Relaxed surfaces of VMoC (P3m1)

Miller indices refer to the conventional cell with roughly a = 3.0 Å, c = 4.6 Å. A slab's termination, or an adsorbate's site, needn't be the most stable one. Unless it was free, the lattice is the bulk crystal's, which may come from another functional.

A (01-11) slab (4 C, 4 Mo and 4 V atoms), relaxed in RPBE with the first 6 atoms held:
12
Lattice="2.9974 0 0 -1.4987 5.2822 0 0 0 21.7398" pbc="T T F"
C 0 3.872 6.069
Mo 1.499 2.422 6.273
V 1.499 5.221 6.449
Mo 0 3.702 8.301
C 1.499 5.191 8.454
V 1.499 1.272 8.678
Mo 1.499 4.96 10.577
C 1.499 1.171 10.724
V 0 2.551 10.879
Mo 1.499 1.084 12.767
V 1.499 3.854 12.935
C 0 2.518 13.093

A (01-11) slab (4 C, 4 Mo and 4 V atoms), relaxed in RPBE with the first 6 atoms held:
12
Lattice="2.9974 0 0 -1.4987 5.2822 0 0 0 21.7398" pbc="T T F"
C 0 2.507 6.121
V 1.499 3.844 6.287
Mo 1.499 1.069 6.466
V 0 2.548 8.301
C 1.499 1.185 8.525
Mo 1.499 4.978 8.678
V 1.499 1.288 10.596
C 1.499 5.192 10.79
Mo 0 3.689 10.876
V 1.499 5.189 12.779
Mo 1.499 2.395 12.944
C 0 3.841 13.135

A (01-11) slab with C added as an adsorbate (9 C, 8 Mo and 8 V atoms), relaxed in RPBE with the first 12 atoms held:
25
Lattice="1.4987 5.2822 0 -5.9948 0 0 0 0 21.7398" pbc="T T F"
C -2.997 2.507 6.121
C 0 2.507 6.121
V -4.496 3.844 6.287
V -1.499 3.844 6.287
Mo -4.496 1.069 6.466
Mo -1.499 1.069 6.466
V -2.997 2.548 8.301
V 0 2.548 8.301
C -4.496 1.185 8.525
C -1.499 1.185 8.525
Mo -4.496 4.978 8.678
Mo -1.499 4.978 8.678
V -4.483 1.294 10.59
V -1.507 1.288 10.592
C -4.498 5.196 10.772
C -1.498 5.19 10.775
Mo -2.998 3.687 10.885
Mo -0.004 3.698 10.879
V 1.473 5.244 12.735
V -1.47 5.22 12.815
C -3.015 3.955 13.009
Mo -4.462 2.442 13.092
Mo -1.541 2.44 13.087
C 0.004 3.894 13.161
C -3.027 1.406 14.023

A (01-11) slab with C added as an adsorbate (9 C, 8 Mo and 8 V atoms), relaxed in RPBE with the first 12 atoms held:
25
Lattice="1.4987 5.2822 0 -5.9948 0 0 0 0 21.7398" pbc="T T F"
C -2.997 2.507 6.121
C 0 2.507 6.121
V -4.496 3.844 6.287
V -1.499 3.844 6.287
Mo -4.496 1.069 6.466
Mo -1.499 1.069 6.466
V -2.997 2.548 8.301
V 0 2.548 8.301
C -4.496 1.185 8.525
C -1.499 1.185 8.525
Mo -4.496 4.978 8.678
Mo -1.499 4.978 8.678
V -4.492 1.308 10.555
V -1.498 1.313 10.599
C -4.498 5.208 10.779
C -1.502 5.215 10.786
Mo -2.996 3.696 10.859
Mo -0.007 3.719 10.967
V -4.356 5.273 12.764
V -1.666 5.256 12.776
Mo -4.551 2.447 12.913
Mo -1.487 2.353 13.091
C -3.006 3.794 13.12
C -0.021 4.089 13.341
C -1.508 0.255 13.75

A (01-11) slab with O added as an adsorbate (8 C, 8 Mo, 1 O and 8 V atoms), relaxed in RPBE with the first 12 atoms held:
25
Lattice="1.4987 5.2822 0 -5.9948 0 0 0 0 21.7398" pbc="T T F"
C -2.997 2.507 6.121
C 0 2.507 6.121
V -4.496 3.844 6.287
V -1.499 3.844 6.287
Mo -4.496 1.069 6.466
Mo -1.499 1.069 6.466
V -2.997 2.548 8.301
V 0 2.548 8.301
C -4.496 1.185 8.525
C -1.499 1.185 8.525
Mo -4.496 4.978 8.678
Mo -1.499 4.978 8.678
V -4.5 1.287 10.598
V -1.492 1.286 10.593
C -4.498 5.184 10.786
C -1.498 5.193 10.778
Mo -3.002 3.697 10.865
Mo -0.001 3.692 10.901
V -1.526 5.185 12.746
V -4.481 5.169 12.812
Mo -4.522 2.413 13.022
Mo -1.479 2.413 13.021
C -3.001 3.827 13.125
C -0.012 3.932 13.095
O -0.003 1.323 14.014

A (01-11) slab with O added as an adsorbate (8 C, 8 Mo, 1 O and 8 V atoms), relaxed in RPBE with the first 12 atoms held:
25
Lattice="1.4987 5.2822 0 -5.9948 0 0 0 0 21.7398" pbc="T T F"
C -2.997 3.872 6.069
C 0 3.872 6.069
Mo -4.496 2.422 6.273
Mo -1.499 2.422 6.273
V -4.496 5.221 6.449
V -1.499 5.221 6.449
Mo -2.997 3.702 8.301
Mo 0 3.702 8.301
C -4.496 5.191 8.454
C -1.499 5.191 8.454
V -4.496 1.272 8.678
V -1.499 1.272 8.678
Mo -4.485 4.956 10.579
Mo -1.512 4.95 10.571
C -4.498 1.187 10.714
C -1.497 1.166 10.704
V -2.998 2.539 10.877
V 0.003 2.551 10.892
Mo -1.458 1.047 12.729
Mo -4.518 1.046 12.787
C -2.99 2.38 12.982
V -4.427 3.805 13.044
V -1.552 3.808 13.035
C 0.014 2.503 13.113
O -2.975 4.764 14.021

A (01-11) slab with O added as an adsorbate (8 C, 8 Mo, 1 O and 8 V atoms), relaxed in RPBE with the first 12 atoms held:
25
Lattice="1.4987 5.2822 0 -5.9948 0 0 0 0 21.7398" pbc="T T F"
C -2.997 3.872 6.069
C 0 3.872 6.069
Mo -4.496 2.422 6.273
Mo -1.499 2.422 6.273
V -4.496 5.221 6.449
V -1.499 5.221 6.449
Mo -2.997 3.702 8.301
Mo 0 3.702 8.301
C -4.496 5.191 8.454
C -1.499 5.191 8.454
V -4.496 1.272 8.678
V -1.499 1.272 8.678
Mo -4.499 4.958 10.575
Mo -1.501 4.967 10.577
C -4.498 1.165 10.728
C -1.5 1.167 10.724
V -2.999 2.546 10.852
V 0.003 2.543 10.876
Mo -4.55 1.027 12.796
Mo -1.441 1.025 12.792
V -1.531 3.778 12.855
C -3.004 2.412 13.034
C 0.001 2.57 13.048
V -4.475 3.785 13.014
O -0.009 0.034 14.016

A (01-11) slab with H added as an adsorbate (8 C, 1 H, 8 Mo and 8 V atoms), relaxed in r2SCAN with the first 12 atoms held:
25
Lattice="1.4851 5.2368 0 -5.9405 0 0 0 0 21.6669" pbc="T T F"
C -2.97 2.49 6.129
C 0 2.49 6.129
V -4.455 3.821 6.282
V -1.485 3.821 6.282
Mo -4.455 1.048 6.454
Mo -1.485 1.048 6.454
V -2.97 2.529 8.281
V 0 2.529 8.281
C -4.455 1.178 8.503
C -1.485 1.178 8.503
Mo -4.455 4.922 8.646
Mo -1.485 4.922 8.646
V -4.452 1.274 10.562
V -1.483 1.274 10.562
Mo -2.975 3.637 10.82
Mo -0.002 3.641 10.806
C -4.455 5.144 10.751
C -1.487 5.142 10.755
V -4.464 5.149 12.712
V -1.486 5.127 12.717
Mo -4.46 2.356 12.912
Mo -1.483 2.354 12.91
C -2.977 3.825 13.039
C 0.001 3.798 13.034
H -2.972 1.37 13.761

A (01-11) slab with H added as an adsorbate (8 C, 1 H, 8 Mo and 8 V atoms), relaxed in r2SCAN with the first 12 atoms held:
25
Lattice="1.4851 5.2368 0 -5.9405 0 0 0 0 21.6669" pbc="T T F"
C -2.97 3.848 6.066
C 0 3.848 6.066
Mo -4.455 2.391 6.266
Mo -1.485 2.391 6.266
V -4.455 5.185 6.435
V -1.485 5.185 6.435
Mo -2.97 3.658 8.281
Mo 0 3.658 8.281
C -4.455 5.151 8.423
C -1.485 5.151 8.423
V -4.455 1.265 8.646
V -1.485 1.265 8.646
Mo -4.454 4.911 10.544
Mo -1.49 4.908 10.546
C -4.455 1.17 10.678
C -1.485 1.171 10.674
V -2.967 2.537 10.815
V 0.004 2.538 10.816
Mo -4.46 1.059 12.717
Mo -1.472 1.052 12.699
V -4.455 3.821 12.886
V -1.487 3.83 12.888
C -2.964 2.469 12.958
C -0.001 2.506 12.992
H -2.972 4.751 13.738

A (01-11) slab with H added as an adsorbate (8 C, 1 H, 8 Mo and 8 V atoms), relaxed in r2SCAN with the first 12 atoms held:
25
Lattice="1.4851 5.2368 0 -5.9405 0 0 0 0 21.6669" pbc="T T F"
C -2.97 2.49 6.129
C 0 2.49 6.129
V -4.455 3.821 6.282
V -1.485 3.821 6.282
Mo -4.455 1.048 6.454
Mo -1.485 1.048 6.454
V -2.97 2.529 8.281
V 0 2.529 8.281
C -4.455 1.178 8.503
C -1.485 1.178 8.503
Mo -4.455 4.922 8.646
Mo -1.485 4.922 8.646
V -4.452 1.273 10.554
V -1.481 1.272 10.561
Mo -2.974 3.643 10.808
Mo -0.003 3.643 10.813
C -4.456 5.147 10.761
C -1.485 5.143 10.762
V -4.448 5.143 12.73
V -1.497 5.143 12.731
Mo -1.475 2.343 12.87
Mo -4.47 2.361 12.916
C -2.971 3.75 13.017
C -0.001 3.816 13.05
H -4.453 0.717 13.724

A (01-11) slab with N added as an adsorbate (8 C, 8 Mo, 1 N and 8 V atoms), relaxed in r2SCAN with the first 12 atoms held:
25
Lattice="1.4851 5.2368 0 -5.9405 0 0 0 0 21.6669" pbc="T T F"
C -2.97 2.49 6.129
C 0 2.49 6.129
V -4.455 3.821 6.282
V -1.485 3.821 6.282
Mo -4.455 1.048 6.454
Mo -1.485 1.048 6.454
V -2.97 2.529 8.281
V 0 2.529 8.281
C -4.455 1.178 8.503
C -1.485 1.178 8.503
Mo -4.455 4.922 8.646
Mo -1.485 4.922 8.646
V -4.464 1.279 10.559
V -1.473 1.284 10.553
C -4.457 5.149 10.736
C -1.486 5.157 10.736
Mo -2.978 3.656 10.82
Mo -0.002 3.651 10.839
V -1.516 5.177 12.68
V -4.435 5.163 12.765
Mo -4.492 2.412 12.995
Mo -1.459 2.404 12.986
C -0.021 3.919 12.976
C -2.969 3.843 13.086
N -0.011 1.338 13.879

A (01-11) slab with N added as an adsorbate (8 C, 8 Mo, 1 N and 8 V atoms), relaxed in r2SCAN with the first 12 atoms held:
25
Lattice="1.4851 5.2368 0 -5.9405 0 0 0 0 21.6669" pbc="T T F"
C -2.97 3.848 6.066
C 0 3.848 6.066
Mo -4.455 2.391 6.266
Mo -1.485 2.391 6.266
V -4.455 5.185 6.435
V -1.485 5.185 6.435
Mo -2.97 3.658 8.281
Mo 0 3.658 8.281
C -4.455 5.151 8.423
C -1.485 5.151 8.423
V -4.455 1.265 8.646
V -1.485 1.265 8.646
Mo -4.441 4.908 10.539
Mo -1.503 4.899 10.53
C -4.462 1.188 10.659
C -1.483 1.164 10.651
V -2.972 2.522 10.819
V 0 2.537 10.845
Mo -4.486 1.014 12.745
Mo -1.442 1.016 12.658
C -2.959 2.36 12.86
V -4.363 3.775 13.024
V -1.546 3.772 13.012
C 0.015 2.468 13.068
N -2.933 4.704 13.896

A (01-11) slab (8 C, 8 Mo and 8 V atoms), relaxed in HSE06+D4 with the first 12 atoms held:
24
Lattice="1.4851 5.2368 0 -5.9405 0 0 0 0 21.6669" pbc="T T F"
C -2.97 2.49 6.129
C 0 2.49 6.129
V -4.455 3.821 6.282
V -1.485 3.821 6.282
Mo -4.455 1.048 6.454
Mo -1.485 1.048 6.454
V -2.97 2.529 8.281
V 0 2.529 8.281
C -4.455 1.178 8.503
C -1.485 1.178 8.503
Mo -4.455 4.922 8.646
Mo -1.485 4.922 8.646
V -4.458 1.258 10.525
V -1.488 1.258 10.525
C -4.456 5.134 10.72
C -1.486 5.134 10.72
Mo -2.971 3.624 10.753
Mo 0 3.624 10.753
V -4.455 5.097 12.651
V -1.485 5.097 12.651
Mo -4.465 2.334 12.78
Mo -1.494 2.334 12.78
C -2.976 3.774 12.977
C -0.006 3.774 12.977

A (01-11) slab with H added as an adsorbate (8 C, 1 H, 8 Mo and 8 V atoms), relaxed in HSE06+D4 with the first 12 atoms held:
25
Lattice="1.4851 5.2368 0 -5.9405 0 0 0 0 21.6669" pbc="T T F"
C -2.97 2.49 6.129
C 0 2.49 6.129
V -4.455 3.821 6.282
V -1.485 3.821 6.282
Mo -4.455 1.048 6.454
Mo -1.485 1.048 6.454
V -2.97 2.529 8.281
V 0 2.529 8.281
C -4.455 1.178 8.503
C -1.485 1.178 8.503
Mo -4.455 4.922 8.646
Mo -1.485 4.922 8.646
V -4.455 1.255 10.53
V -1.487 1.256 10.529
Mo 0 3.627 10.736
C -4.457 5.134 10.721
C -1.488 5.131 10.725
Mo -2.976 3.619 10.753
V -4.469 5.103 12.648
V -1.492 5.091 12.649
Mo -4.456 2.331 12.81
Mo -1.483 2.33 12.807
C -0.003 3.762 12.947
C -2.975 3.797 12.957
H -2.975 1.354 13.639

A (01-11) slab with N added as an adsorbate (8 C, 8 Mo, 1 N and 8 V atoms), relaxed in HSE06+D4 with the first 12 atoms held:
25
Lattice="1.4851 5.2368 0 -5.9405 0 0 0 0 21.6669" pbc="T T F"
C -2.97 2.49 6.129
C 0 2.49 6.129
V -4.455 3.821 6.282
V -1.485 3.821 6.282
Mo -4.455 1.048 6.454
Mo -1.485 1.048 6.454
V -2.97 2.529 8.281
V 0 2.529 8.281
C -4.455 1.178 8.503
C -1.485 1.178 8.503
Mo -4.455 4.922 8.646
Mo -1.485 4.922 8.646
V -4.466 1.249 10.531
V -1.473 1.254 10.523
Mo -2.976 3.643 10.745
C -4.456 5.138 10.703
C -1.482 5.14 10.706
Mo -0.001 3.635 10.771
V -1.516 5.093 12.623
V -4.429 5.098 12.7
Mo -4.497 2.374 12.869
Mo -1.445 2.358 12.859
C -0.02 3.875 12.905
C -2.971 3.777 12.99
N -0.032 1.289 13.741

A (01-11) slab (7 C, 7 Mo and 7 V atoms), relaxed in r2SCAN with the first 9 atoms held:
21
Lattice="2.9703 0 0 -1.4851 5.2368 0 0 0 28.3887" pbc="T T F"
Mo 1.485 4.922 11.771
C 1.485 1.178 11.914
V 0 2.529 12.136
Mo 1.485 0.949 14.012
C 0 2.441 14.154
V 1.485 3.792 14.377
Mo 0 2.212 16.252
C 1.485 3.705 16.395
V 0 5.056 16.618
C 0 3.827 7.351
Mo 1.485 2.369 7.536
V 1.485 5.163 7.699
Mo 0 3.66 9.582
C 1.485 5.164 9.675
V 1.485 1.294 9.859
Mo 1.485 3.469 18.515
C 0 4.969 18.638
V 0 1.096 18.803
Mo 0 4.872 20.676
V 1.486 2.413 20.846
C 0 1.079 20.977

A (0001) slab (3 C, 3 Mo and 3 V atoms), relaxed in r2SCAN with the first 3 atoms held:
9
Lattice="2.9703 0 0 -1.4851 2.5723 0 0 0 26.0008" pbc="T T F"
Mo 0 1.715 11.852
C 1.485 0.857 13.082
V 0 0 14.149
Mo 0 1.715 7.339
C 1.485 0.857 8.516
V 0 0 9.595
Mo 0 1.715 16.415
C 1.485 0.857 17.669
V 0 0 18.653

A (01-12) slab (9 C, 9 Mo and 9 V atoms), relaxed in r2SCAN with the first 9 atoms held:
27
Lattice="2.9703 0 0 0 6.8757 0 0 0 28.814" pbc="T T F"
V 1.485 5.776 12.41
C 0 4.426 12.64
Mo 1.485 2.968 12.991
V 0 0.825 14.116
C 1.485 6.351 14.346
Mo 0 4.893 14.698
V 1.485 2.749 15.823
C 0 1.4 16.053
Mo 1.485 6.817 16.404
C 1.485 5.476 7.444
V 0 6.799 7.43
Mo 0 4.118 8.067
V 1.485 1.961 9.006
C 0 0.62 9.248
Mo 1.485 6.02 9.61
V 0 3.871 10.667
C 1.485 2.513 10.919
Mo 0 1.055 11.284
V 0 4.665 17.537
C 1.485 3.313 17.784
Mo 0 1.846 18.127
V 1.485 6.577 19.22
C 0 5.214 19.434
Mo 1.485 3.76 19.826
V 0 1.588 20.745
C 1.485 0.341 21.28
Mo 0 5.78 21.375

A (01-13) slab (10 C, 10 Mo and 10 V atoms), relaxed in r2SCAN with the first 10 atoms held:
30
Lattice="2.9703 0 0 -1.4851 8.9643 0 0 0 27.4659" pbc="T T F"
C 0 5.363 11.699
Mo 1.485 3.999 12.322
V 0 8.859 12.526
C 1.485 7.577 13.008
Mo 0 6.213 13.631
V 0 2.109 13.835
C 1.485 0.827 14.317
Mo 1.485 8.428 14.94
V 1.485 4.323 15.144
C 0 3.042 15.626
V 1.485 8.86 7.43
C 0 7.575 7.719
Mo 1.485 6.38 8.6
V 1.485 2.243 8.656
C 0 1.015 9.06
Mo 0 8.583 9.712
V 0 4.45 9.93
C 1.485 3.161 10.392
Mo 0 1.781 11.025
V 1.485 6.649 11.174
Mo 1.485 1.668 16.26
V 0 6.536 16.454
C 1.485 5.243 16.932
Mo 0 3.869 17.553
V 1.485 8.717 17.752
C 0 7.414 18.233
Mo 1.485 6.085 18.825
V 1.485 1.906 18.886
C 0 0.805 19.65
Mo 0 8.377 20.015
